Relaxed structures from a DFT study of CH3NC adsorbed on Co/Si-terminated CoSi(100)

They can include metastable forms and reference structures, such as a clean host or a free molecule. Learned potentials proposed many of the starting structures, and made any amorphous part.

A slab (C2Co48H3NSi48), relaxed in rev-vdW-DF2 with the first 48 atoms held:
102
Lattice="12.4992 0 0 -3.1248 9.3744 0 0 0 25" pbc="T T F"
Co 0 2.219 6
Co 6.25 2.219 6
Co 3.125 5.344 6
Co 9.374 5.344 6
Co 0 8.469 6
Co 6.25 8.469 6
Si 0.983 0 6.055
Si 7.232 0 6.055
Si 4.107 3.125 6.055
Si 10.357 3.125 6.055
Si 0.983 6.25 6.055
Si 7.232 6.25 6.055
Si 4.687 0.58 6.874
Si 10.937 0.58 6.874
Co 2.468 1.562 6.929
Co 8.718 1.562 6.929
Si 1.562 3.704 6.874
Si 7.812 3.704 6.874
Co -0.657 4.687 6.929
Co 5.593 4.687 6.929
Si -1.562 6.829 6.874
Si 4.687 6.829 6.874
Co 2.468 7.812 6.929
Co 8.718 7.812 6.929
Co 4.687 2.468 8.21
Co 10.937 2.468 8.21
Co 1.562 5.593 8.21
Co 7.812 5.593 8.21
Co -1.562 8.718 8.21
Co 4.687 8.718 8.21
Si 0.58 1.562 8.264
Si 6.829 1.562 8.264
Si 3.704 4.687 8.264
Si 9.954 4.687 8.264
Si 0.58 7.812 8.264
Si 6.829 7.812 8.264
Co 5.344 0 9.139
Co 11.594 0 9.139
Si 3.125 0.983 9.084
Si 9.374 0.983 9.084
Co 2.219 3.125 9.139
Co 8.469 3.125 9.139
Si 0 4.107 9.084
Si 6.25 4.107 9.084
Co -0.906 6.25 9.139
Co 5.344 6.25 9.139
Si 3.125 7.232 9.084
Si 9.374 7.232 9.084
Co 0.015 2.214 10.423
Co 6.26 2.214 10.421
Co 3.136 5.34 10.427
Co 9.389 5.342 10.421
Co 0.012 8.466 10.427
Co 6.261 8.479 10.431
Si 7.234 0.003 10.501
Si 4.108 3.118 10.495
Si 10.359 3.128 10.488
Si 0.982 6.248 10.493
Si 7.234 6.25 10.485
Si -2.139 9.373 10.495
Si 4.696 0.57 11.306
Si 10.952 0.566 11.302
Co 2.492 1.536 11.316
Si 1.567 3.692 11.305
Si 7.825 3.696 11.305
Co -0.639 4.66 11.307
Co 5.603 4.663 11.3
Si -1.556 6.817 11.304
Si 4.692 6.82 11.306
Co 2.485 7.785 11.314
Co 8.733 7.781 11.31
Co 8.72 1.565 11.351
Co 4.748 2.493 12.625
Co 10.989 2.481 12.594
Co 1.604 5.612 12.61
Co 7.851 5.595 12.594
Co -1.519 8.735 12.612
Co 4.736 8.732 12.621
Si 0.611 1.543 12.844
Si 3.726 4.673 12.835
Si 9.979 4.653 12.841
Si 0.605 7.79 12.846
Si 6.867 7.779 12.846
Si 6.861 1.529 12.858
Co 2.212 3.071 13.412
Si 6.33 4.076 13.444
Co -0.924 6.192 13.409
Co 5.34 6.19 13.418
Co 2.211 9.32 13.409
Co 8.468 9.315 13.407
Si 3.225 0.945 13.478
Si 9.491 0.919 13.476
Co 8.499 3.015 13.535
Si 0.091 4.07 13.475
Si 3.22 7.192 13.479
Si 9.467 7.182 13.473
C 8.593 3.219 15.311
N 8.675 3.389 16.476
C 8.839 3.738 17.833
H 9.188 4.778 17.915
H 9.577 3.077 18.308
H 7.883 3.642 18.368

A slab (C2Co48H3NSi48), relaxed in rev-vdW-DF2 with the first 48 atoms held:
102
Lattice="12.4992 0 0 -3.1248 9.3744 0 0 0 25" pbc="T T F"
Co 0 2.219 6
Co 6.25 2.219 6
Co 3.125 5.344 6
Co 9.374 5.344 6
Co 0 8.469 6
Co 6.25 8.469 6
Si 0.983 0 6.055
Si 7.232 0 6.055
Si 4.107 3.125 6.055
Si 10.357 3.125 6.055
Si 0.983 6.25 6.055
Si 7.232 6.25 6.055
Si 4.687 0.58 6.874
Si 10.937 0.58 6.874
Co 2.468 1.562 6.929
Co 8.718 1.562 6.929
Si 1.562 3.704 6.874
Si 7.812 3.704 6.874
Co -0.657 4.687 6.929
Co 5.593 4.687 6.929
Si -1.562 6.829 6.874
Si 4.687 6.829 6.874
Co 2.468 7.812 6.929
Co 8.718 7.812 6.929
Co 4.687 2.468 8.21
Co 10.937 2.468 8.21
Co 1.562 5.593 8.21
Co 7.812 5.593 8.21
Co -1.562 8.718 8.21
Co 4.687 8.718 8.21
Si 0.58 1.562 8.264
Si 6.829 1.562 8.264
Si 3.704 4.687 8.264
Si 9.954 4.687 8.264
Si 0.58 7.812 8.264
Si 6.829 7.812 8.264
Co 5.344 0 9.139
Co 11.594 0 9.139
Si 3.125 0.983 9.084
Si 9.374 0.983 9.084
Co 2.219 3.125 9.139
Co 8.469 3.125 9.139
Si 0 4.107 9.084
Si 6.25 4.107 9.084
Co -0.906 6.25 9.139
Co 5.344 6.25 9.139
Si 3.125 7.232 9.084
Si 9.374 7.232 9.084
Co 0.011 2.23 10.431
Co 6.262 2.217 10.427
Co 3.14 5.339 10.423
Co 9.384 5.339 10.421
Co 0.015 8.467 10.421
Co 6.261 8.465 10.427
Si 0.984 0.001 10.484
Si 4.11 3.123 10.495
Si 10.359 3.128 10.501
Si 7.232 6.243 10.495
Si 0.985 6.252 10.488
Si 4.107 9.373 10.493
Si 4.693 0.567 11.304
Si 10.942 0.571 11.306
Co 2.484 1.532 11.31
Co 8.735 1.536 11.314
Si 1.577 3.691 11.302
Si 7.821 3.695 11.306
Co 5.617 4.661 11.316
Si -1.549 6.821 11.304
Si 4.692 6.817 11.305
Co 2.486 7.785 11.307
Co 8.728 7.788 11.3
Co -0.654 4.69 11.351
Co 4.731 2.485 12.612
Co 10.986 2.483 12.621
Co 1.615 5.606 12.593
Co 7.873 5.618 12.625
Co -1.524 8.721 12.593
Co 4.729 8.737 12.61
Si 0.617 1.53 12.846
Si 6.854 1.541 12.846
Si 3.736 4.668 12.844
Si 0.604 7.779 12.838
Si 6.851 7.798 12.835
Si 9.986 4.654 12.859
Co 2.219 3.066 13.408
Co 8.46 3.07 13.41
Co 5.337 6.196 13.412
Si 9.455 7.201 13.443
Co 2.201 9.316 13.409
Co 8.465 9.315 13.418
Si 3.218 0.932 13.473
Si 9.47 0.942 13.479
Si 0.117 4.045 13.477
Si 6.35 4.07 13.478
Co -0.874 6.142 13.534
Si 3.216 7.195 13.475
C -0.768 6.373 15.305
N -0.675 6.57 16.465
C -0.478 6.992 17.796
H 0.408 7.643 17.857
H -1.356 7.552 18.15
H -0.325 6.123 18.453

A slab (C2Co48H3NSi48), relaxed in rev-vdW-DF2 with the first 48 atoms held:
102
Lattice="12.4992 0 0 -3.1248 9.3744 0 0 0 25" pbc="T T F"
Co 0 2.219 6
Co 6.25 2.219 6
Co 3.125 5.344 6
Co 9.374 5.344 6
Co 0 8.469 6
Co 6.25 8.469 6
Si 0.983 0 6.055
Si 7.232 0 6.055
Si 4.107 3.125 6.055
Si 10.357 3.125 6.055
Si 0.983 6.25 6.055
Si 7.232 6.25 6.055
Si 4.687 0.58 6.874
Si 10.937 0.58 6.874
Co 2.468 1.562 6.929
Co 8.718 1.562 6.929
Si 1.562 3.704 6.874
Si 7.812 3.704 6.874
Co -0.657 4.687 6.929
Co 5.593 4.687 6.929
Si -1.562 6.829 6.874
Si 4.687 6.829 6.874
Co 2.468 7.812 6.929
Co 8.718 7.812 6.929
Co 4.687 2.468 8.21
Co 10.937 2.468 8.21
Co 1.562 5.593 8.21
Co 7.812 5.593 8.21
Co -1.562 8.718 8.21
Co 4.687 8.718 8.21
Si 0.58 1.562 8.264
Si 6.829 1.562 8.264
Si 3.704 4.687 8.264
Si 9.954 4.687 8.264
Si 0.58 7.812 8.264
Si 6.829 7.812 8.264
Co 5.344 0 9.139
Co 11.594 0 9.139
Si 3.125 0.983 9.084
Si 9.374 0.983 9.084
Co 2.219 3.125 9.139
Co 8.469 3.125 9.139
Si 0 4.107 9.084
Si 6.25 4.107 9.084
Co -0.906 6.25 9.139
Co 5.344 6.25 9.139
Si 3.125 7.232 9.084
Si 9.374 7.232 9.084
Co 0.015 2.214 10.423
Co 6.259 2.214 10.421
Co 3.136 5.34 10.427
Co 9.389 5.342 10.421
Co 0.012 8.466 10.427
Co 6.261 8.48 10.431
Si 7.234 0.004 10.501
Si 4.108 3.118 10.495
Si 10.359 3.127 10.488
Si 0.983 6.248 10.493
Si 7.234 6.25 10.484
Si -2.139 9.373 10.495
Si 4.696 0.57 11.306
Si 10.952 0.566 11.302
Co 2.492 1.536 11.316
Si 1.567 3.692 11.306
Si 7.825 3.696 11.304
Co -0.639 4.66 11.307
Co 5.603 4.663 11.3
Si -1.556 6.817 11.304
Si 4.692 6.82 11.306
Co 2.485 7.785 11.314
Co 8.734 7.782 11.31
Co 8.72 1.565 11.351
Co 4.748 2.493 12.625
Co 10.99 2.481 12.593
Co 1.604 5.612 12.61
Co 7.851 5.596 12.593
Co -1.519 8.735 12.612
Co 4.736 8.732 12.621
Si 0.611 1.543 12.844
Si 3.726 4.673 12.835
Si 9.979 4.654 12.839
Si 0.605 7.79 12.846
Si 6.867 7.779 12.846
Si 6.861 1.529 12.859
Co 2.212 3.071 13.412
Si 6.33 4.076 13.444
Co -0.924 6.192 13.41
Co 5.34 6.19 13.418
Co 2.211 9.32 13.409
Co 8.469 9.315 13.407
Si 3.225 0.945 13.478
Si 9.491 0.92 13.477
Co 8.5 3.017 13.533
Si 0.091 4.07 13.475
Si 3.22 7.192 13.479
Si 9.467 7.182 13.473
C 8.602 3.239 15.306
N 8.692 3.429 16.467
C 8.876 3.827 17.808
H 9.91 4.173 17.959
H 8.187 4.647 18.056
H 8.682 2.984 18.486

A slab (C2Co48H3NSi48), relaxed in rev-vdW-DF2 with the first 48 atoms held:
102
Lattice="12.4992 0 0 -3.1248 9.3744 0 0 0 25" pbc="T T F"
Co 0 2.219 6
Co 6.25 2.219 6
Co 3.125 5.344 6
Co 9.374 5.344 6
Co 0 8.469 6
Co 6.25 8.469 6
Si 0.983 0 6.055
Si 7.232 0 6.055
Si 4.107 3.125 6.055
Si 10.357 3.125 6.055
Si 0.983 6.25 6.055
Si 7.232 6.25 6.055
Si 4.687 0.58 6.874
Si 10.937 0.58 6.874
Co 2.468 1.562 6.929
Co 8.718 1.562 6.929
Si 1.562 3.704 6.874
Si 7.812 3.704 6.874
Co -0.657 4.687 6.929
Co 5.593 4.687 6.929
Si -1.562 6.829 6.874
Si 4.687 6.829 6.874
Co 2.468 7.812 6.929
Co 8.718 7.812 6.929
Co 4.687 2.468 8.21
Co 10.937 2.468 8.21
Co 1.562 5.593 8.21
Co 7.812 5.593 8.21
Co -1.562 8.718 8.21
Co 4.687 8.718 8.21
Si 0.58 1.562 8.264
Si 6.829 1.562 8.264
Si 3.704 4.687 8.264
Si 9.954 4.687 8.264
Si 0.58 7.812 8.264
Si 6.829 7.812 8.264
Co 5.344 0 9.139
Co 11.594 0 9.139
Si 3.125 0.983 9.084
Si 9.374 0.983 9.084
Co 2.219 3.125 9.139
Co 8.469 3.125 9.139
Si 0 4.107 9.084
Si 6.25 4.107 9.084
Co -0.906 6.25 9.139
Co 5.344 6.25 9.139
Si 3.125 7.232 9.084
Si 9.374 7.232 9.084
Co 0.016 2.214 10.423
Co 6.26 2.214 10.421
Co 3.136 5.34 10.427
Co 9.389 5.342 10.421
Co 0.013 8.467 10.427
Co 6.261 8.48 10.431
Si 7.234 0.004 10.501
Si 4.108 3.118 10.495
Si 10.359 3.127 10.488
Si 0.983 6.249 10.493
Si 7.234 6.251 10.484
Si -2.139 9.373 10.495
Si 4.696 0.57 11.306
Si 10.951 0.566 11.303
Co 2.492 1.536 11.316
Si 1.567 3.692 11.306
Si 7.825 3.697 11.304
Co -0.638 4.66 11.306
Co 5.604 4.663 11.3
Si -1.556 6.817 11.304
Si 4.692 6.82 11.306
Co 2.485 7.785 11.314
Co 8.733 7.782 11.31
Co 8.72 1.565 11.351
Co 4.749 2.493 12.625
Co 10.99 2.481 12.593
Co 1.604 5.612 12.61
Co 7.851 5.596 12.593
Co -1.519 8.735 12.612
Co 4.737 8.732 12.621
Si 0.611 1.543 12.844
Si 3.726 4.673 12.835
Si 9.979 4.654 12.836
Si 0.605 7.79 12.846
Si 6.867 7.78 12.846
Si 6.862 1.53 12.861
Co 2.212 3.071 13.412
Si 6.33 4.076 13.444
Co -0.924 6.192 13.409
Co 5.34 6.189 13.418
Co 2.211 9.32 13.409
Co 8.468 9.316 13.408
Si 3.225 0.945 13.478
Si 9.491 0.921 13.478
Co 8.501 3.019 13.533
Si 0.091 4.071 13.475
Si 3.22 7.192 13.478
Si 9.467 7.182 13.473
C 8.62 3.272 15.301
N 8.727 3.49 16.456
C 8.941 3.971 17.765
H 8.821 5.065 17.788
H 9.957 3.718 18.099
H 8.218 3.52 18.46

A slab (C2Co48H3NSi48), relaxed in rev-vdW-DF2 with the first 48 atoms held:
102
Lattice="12.4992 0 0 -3.1248 9.3744 0 0 0 25" pbc="T T F"
Co 0 2.219 6
Co 6.25 2.219 6
Co 3.125 5.344 6
Co 9.374 5.344 6
Co 0 8.469 6
Co 6.25 8.469 6
Si 0.983 0 6.055
Si 7.232 0 6.055
Si 4.107 3.125 6.055
Si 10.357 3.125 6.055
Si 0.983 6.25 6.055
Si 7.232 6.25 6.055
Si 4.687 0.58 6.874
Si 10.937 0.58 6.874
Co 2.468 1.562 6.929
Co 8.718 1.562 6.929
Si 1.562 3.704 6.874
Si 7.812 3.704 6.874
Co -0.657 4.687 6.929
Co 5.593 4.687 6.929
Si -1.562 6.829 6.874
Si 4.687 6.829 6.874
Co 2.468 7.812 6.929
Co 8.718 7.812 6.929
Co 4.687 2.468 8.21
Co 10.937 2.468 8.21
Co 1.562 5.593 8.21
Co 7.812 5.593 8.21
Co -1.562 8.718 8.21
Co 4.687 8.718 8.21
Si 0.58 1.562 8.264
Si 6.829 1.562 8.264
Si 3.704 4.687 8.264
Si 9.954 4.687 8.264
Si 0.58 7.812 8.264
Si 6.829 7.812 8.264
Co 5.344 0 9.139
Co 11.594 0 9.139
Si 3.125 0.983 9.084
Si 9.374 0.983 9.084
Co 2.219 3.125 9.139
Co 8.469 3.125 9.139
Si 0 4.107 9.084
Si 6.25 4.107 9.084
Co -0.906 6.25 9.139
Co 5.344 6.25 9.139
Si 3.125 7.232 9.084
Si 9.374 7.232 9.084
Co 0.015 2.214 10.423
Co 6.26 2.214 10.421
Co 3.136 5.34 10.427
Co 9.389 5.342 10.421
Co 0.012 8.466 10.427
Co 6.261 8.479 10.431
Si 7.234 0.003 10.501
Si 4.108 3.118 10.495
Si 10.359 3.128 10.488
Si 0.983 6.248 10.493
Si 7.234 6.25 10.485
Si -2.139 9.373 10.495
Si 4.696 0.57 11.306
Si 10.952 0.566 11.302
Co 2.492 1.536 11.316
Si 1.567 3.692 11.306
Si 7.825 3.696 11.304
Co -0.639 4.66 11.307
Co 5.603 4.663 11.3
Si -1.556 6.817 11.304
Si 4.692 6.82 11.306
Co 2.485 7.785 11.314
Co 8.734 7.782 11.31
Co 8.72 1.565 11.351
Co 4.748 2.493 12.625
Co 10.99 2.481 12.593
Co 1.604 5.612 12.61
Co 7.851 5.595 12.593
Co -1.519 8.735 12.612
Co 4.736 8.732 12.621
Si 0.611 1.543 12.844
Si 3.726 4.673 12.835
Si 9.979 4.653 12.84
Si 0.605 7.79 12.846
Si 6.867 7.779 12.846
Si 6.861 1.529 12.858
Co 2.212 3.071 13.412
Si 6.33 4.076 13.444
Co -0.924 6.192 13.409
Co 5.34 6.19 13.418
Co 2.211 9.32 13.409
Co 8.469 9.315 13.407
Si 3.225 0.945 13.478
Si 9.491 0.919 13.476
Co 8.5 3.015 13.534
Si 0.091 4.07 13.475
Si 3.22 7.192 13.479
Si 9.467 7.182 13.473
C 8.596 3.228 15.309
N 8.681 3.406 16.472
C 8.834 3.777 17.824
H 9.865 4.112 18.009
H 8.143 4.597 18.071
H 8.617 2.922 18.48
